Relaxed structures: PtPd3Al3Ge

In PtPd3Al3Ge, one Pd atom in 12 was replaced by Li, Cu or In. All runs used one cell of 32 atoms, in which the atoms and the lattice relaxed.

Li substituting for Pd in PtPd3Al3Ge (R3), 1 in 12, relaxed in r2SCAN:
32
Lattice="0.0253 0.0043 -8.3934 0.007 7.9919 2.7937 6.9829 4.0114 -2.8207" pbc="T T T"
Pt 3.569 2.064 -9.478
Li 4.588 4.603 -8.356
Al 2.433 3.374 -7.562
Al 6.428 6.448 -7.571
Al 5.918 9.374 -7.571
Pt 6.942 3.997 -6.799
Pt 0.028 4.025 -6.714
Ge 0.043 0.051 -6.508
Ge 3.453 5.973 -6.487
Pd 1.814 1.809 -5.595
Pd 4.194 3.614 -5.637
Pd 1.043 6.622 -5.6
Pd 5.267 7.781 -5.613
Al 1.746 4.254 -4.757
Al 5.908 5.345 -4.805
Al 2.865 8.396 -4.769
Al 5.225 10.187 -4.72
Pt 3.499 6.015 -3.919
Ge 6.988 8.011 -3.717
Pd 1.057 2.588 -2.793
Pd 5.227 3.859 -2.76
Pd 0.682 5.573 -2.808
Pd 4.532 8.624 -2.771
Al 2.812 4.379 -1.98
Al 5.241 6.291 -2.006
Al 2.431 7.336 -1.96
Al 6.344 10.433 -1.982
Ge 3.52 9.999 -0.866
Pd 0.696 1.594 -0.028
Pd 1.786 5.786 -0.04
Pd 4.211 7.492 0.027
Al 1.739 8.232 0.818

Li substituting for Pd in PtPd3Al3Ge (R3), 1 in 12, relaxed in PBEsol:
32
Lattice="0.0209 0.0019 -8.3741 0.0034 7.9687 2.7896 6.9502 3.9942 -2.8095" pbc="T T T"
Pt 3.542 2.048 -9.463
Li 4.556 4.582 -8.337
Al 2.416 3.362 -7.542
Al 6.383 6.416 -7.544
Al 5.885 9.343 -7.545
Pt 6.912 3.981 -6.775
Pt 0.022 4.01 -6.698
Ge 0.035 0.038 -6.496
Ge 3.442 5.95 -6.474
Pd 1.797 1.801 -5.581
Pd 4.175 3.597 -5.62
Pd 1.036 6.596 -5.585
Pd 5.235 7.759 -5.595
Al 5.876 5.331 -4.784
Al 2.844 8.366 -4.752
Al 1.735 4.236 -4.74
Al 5.197 10.16 -4.711
Pt 3.479 5.992 -3.909
Ge 6.952 7.979 -3.706
Pd 1.05 2.579 -2.784
Pd 5.2 3.842 -2.754
Pd 0.68 5.557 -2.797
Pd 4.508 8.593 -2.766
Al 2.798 4.365 -1.964
Al 5.216 6.265 -1.991
Al 2.414 7.318 -1.951
Al 6.31 10.392 -1.969
Ge 3.499 9.967 -0.871
Pd 0.694 1.587 -0.024
Pd 1.773 5.771 -0.032
Pd 4.188 7.477 0.028
Al 1.732 8.208 0.823

Cu substituting for Pd in PtPd3Al3Ge (R3), 1 in 12, relaxed in r2SCAN:
32
Lattice="-0.0061 -0.0037 -8.4057 -0.0133 7.9993 2.8054 6.9137 3.9846 -2.7952" pbc="T T T"
Pt 3.472 2.03 -9.498
Ge 6.907 4.003 -9.292
Cu 4.501 4.599 -8.398
Al 2.396 3.364 -7.562
Al 6.283 6.385 -7.557
Al 5.827 9.329 -7.558
Pt -0.012 4.004 -6.723
Pt 6.88 3.98 -6.741
Ge 3.433 5.96 -6.483
Pd 1.754 1.798 -5.593
Pd 4.131 3.589 -5.626
Pd 1.006 6.617 -5.604
Pd 5.192 7.764 -5.597
Al 1.691 4.246 -4.756
Al 5.844 5.333 -4.751
Al 2.804 8.391 -4.751
Al 5.133 10.211 -4.739
Pt 3.444 5.997 -3.898
Ge 6.901 7.983 -3.685
Pd 1.032 2.606 -2.791
Pd 5.189 3.799 -2.767
Pd 0.652 5.582 -2.801
Pd 4.473 8.609 -2.777
Al 6.258 10.397 -1.95
Al 2.8 4.397 -1.941
Al 5.155 6.234 -1.946
Al 2.374 7.346 -1.95
Ge 3.452 9.985 -0.867
Pd 0.684 1.588 0
Pd 1.755 5.785 0
Pd 4.136 7.52 0.027
Al 1.693 8.241 0.839

Cu substituting for Pd in PtPd3Al3Ge (R3), 1 in 12, relaxed in PBEsol:
32
Lattice="-0.0055 -0.0054 -8.3844 -0.0131 7.9752 2.8 6.8903 3.9719 -2.7877" pbc="T T T"
Pt 3.459 2.019 -9.48
Cu 4.487 4.583 -8.375
Al 2.386 3.354 -7.541
Al 6.259 6.361 -7.533
Al 5.807 9.303 -7.534
Pt -0.011 3.99 -6.707
Pt 6.859 3.968 -6.725
Ge -0.004 0.011 -6.486
Ge 3.425 5.941 -6.471
Pd 1.745 1.793 -5.58
Pd 4.121 3.575 -5.61
Pd 1.003 6.591 -5.587
Pd 5.172 7.743 -5.581
Al 1.69 4.23 -4.739
Al 5.821 5.319 -4.736
Al 2.793 8.361 -4.737
Al 5.119 10.181 -4.726
Pt 3.432 5.977 -3.889
Ge 6.877 7.957 -3.678
Pd 1.027 2.594 -2.782
Pd 5.17 3.789 -2.759
Pd 0.653 5.564 -2.791
Pd 4.457 8.579 -2.77
Al 2.789 4.38 -1.931
Al 5.141 6.216 -1.938
Al 2.365 7.327 -1.941
Al 6.236 10.361 -1.942
Ge 3.44 9.956 -0.87
Pd 0.684 1.582 0.001
Pd 1.746 5.77 0.003
Pd 4.124 7.502 0.027
Al 1.691 8.215 0.843

In substituting for Pd in PtPd3Al3Ge (R3), 1 in 12, relaxed in r2SCAN:
32
Lattice="0.0407 -0.0205 -8.4589 -0.0332 8.0855 2.839 7.0015 4.0154 -2.8434" pbc="T T T"
Pt 7.009 8.092 -9.602
Pt 3.573 2.06 -9.502
In 4.629 4.631 -8.473
Al 2.348 3.326 -7.57
Al 6.491 6.566 -7.596
Al 5.888 9.428 -7.622
Pt 6.945 4.001 -6.828
Ge 3.395 6.144 -6.442
Pd 4.164 3.644 -5.686
Pd 1.011 6.651 -5.666
Pd 5.269 7.805 -5.657
Pd 1.818 1.797 -5.606
Al 1.748 4.282 -4.805
Al 5.918 5.359 -4.832
Al 2.86 8.478 -4.763
Al 5.249 10.168 -4.677
Pt 3.497 6.054 -3.9
Ge 0.23 8.035 -3.729
Pd 1.08 2.583 -2.802
Pd 5.26 3.844 -2.803
Pd 0.645 5.622 -2.832
Pd 4.507 8.693 -2.753
Al 2.754 4.39 -2.079
Al 5.291 6.369 -2.103
Al 6.298 10.524 -1.981
Al 2.404 7.39 -1.939
Ge 0.003 4.016 -0.893
Ge 3.516 10.083 -0.823
Pd 0.682 1.577 -0.045
Pd 1.752 5.808 -0.029
Pd 4.182 7.571 0.016
Al 1.713 8.3 0.822

In substituting for Pd in PtPd3Al3Ge (R3), 1 in 12, relaxed in PBEsol:
32
Lattice="0.0371 -0.017 -8.4374 -0.0331 8.0541 2.8285 6.9749 4.0005 -2.835" pbc="T T T"
Pt 6.977 8.067 -9.576
Pt 3.547 2.045 -9.493
In 4.601 4.613 -8.453
Al 2.334 3.316 -7.551
Al 6.457 6.532 -7.576
Al 5.864 9.406 -7.595
Pt 6.932 3.986 -6.809
Ge 3.39 6.115 -6.431
Pd 4.152 3.625 -5.671
Pd 1.011 6.626 -5.653
Pd 1.805 1.787 -5.591
Pd 5.246 7.782 -5.644
Al 1.741 4.266 -4.789
Al 5.888 5.345 -4.822
Al 2.848 8.446 -4.753
Al 5.233 10.136 -4.675
Pt 3.481 6.031 -3.891
Ge 0.208 8.01 -3.731
Pd 1.07 2.573 -2.794
Pd 5.235 3.833 -2.801
Pd 0.646 5.608 -2.824
Pd 4.492 8.659 -2.754
Al 2.74 4.372 -2.067
Al 5.273 6.343 -2.087
Al 6.278 10.48 -1.978
Al 2.398 7.366 -1.928
Ge 0.004 4.001 -0.896
Ge 3.5 10.048 -0.838
Pd 0.679 1.569 -0.046
Pd 1.744 5.789 -0.023
Pd 4.169 7.558 0.018
Al 1.71 8.271 0.823
